Relaxed surfaces of Y3TaN4 (Cmmm)

Miller indices refer to the conventional cell with roughly a = 6.7 Å, b = 9.4 Å, c = 3.3 Å. A slab's termination, or an adsorbate's site, needn't be the most stable one. Unless it was free, the lattice is the bulk crystal's, which may come from another functional.

A (201) slab (20 N, 5 Ta and 15 Y atoms), relaxed in PBEsol:
40
Lattice="6.6372 0 0 0.0157 6.6372 0 0 0 24.9116" pbc="T T F"
Y 4.975 1.644 7.721
Y 1.656 4.971 7.721
Y 1.688 1.684 7.847
N 6.494 3.442 7.757
N 3.457 6.486 7.757
N 6.514 6.499 7.793
N 3.408 3.4 7.869
Ta 4.965 4.954 8.036
N 4.941 4.929 10.033
Y 0.026 0.026 10.143
Y 3.308 0.022 10.125
N 4.88 1.767 10.051
Y 0.03 3.308 10.125
Ta 3.311 3.303 10.085
N 1.778 4.876 10.051
N 1.734 1.73 10.184
N 3.256 3.249 12.349
N 3.239 0.114 12.456
Ta 1.68 1.676 12.456
Y 4.999 1.676 12.456
N 0.121 3.239 12.456
Y 1.688 4.995 12.456
Y 5.007 4.995 12.456
N 0.104 0.104 12.562
N 1.627 1.623 14.727
Ta 0.049 0.049 14.826
Y 3.33 0.045 14.786
Y 0.053 3.33 14.786
Y 3.335 3.327 14.769
N 5.118 1.586 14.861
N 1.598 5.114 14.861
N 5.073 5.061 14.879
Ta 5.048 5.036 16.875
N 6.605 6.59 17.042
Y 1.673 1.669 17.065
N 3.499 3.491 17.119
Y 5.023 1.708 17.19
N 6.556 3.504 17.155
Y 1.72 5.019 17.19
N 3.519 6.548 17.155

A (010) slab (12 N, 3 Ta and 9 Y atoms), relaxed in PBEsol with the first 8 atoms held:
24
Lattice="3.3055 0 0 0 6.6789 0 0 0 27.1723" pbc="T T F"
Ta 0 0 12.338
N 1.653 1.517 12.338
Y 0 3.339 12.338
N 1.653 5.162 12.338
N 0 0 14.528
Y 1.653 1.67 14.681
Y 1.653 5.009 14.681
N 0 3.339 14.835
N 1.653 1.873 7.611
N 1.653 4.806 7.611
Y 0 0 7.653
Ta 0 3.339 7.87
N 0 3.339 9.847
Y 1.653 1.628 10.01
Y 1.653 5.051 10.01
N 0 0 10.075
Y 0 0 16.997
Ta 0 3.339 17.018
N 1.653 1.818 17.064
N 1.653 4.861 17.064
N 0 3.339 19.174
Y 1.653 1.67 19.333
Y 1.653 5.009 19.333
N 0 0 19.352
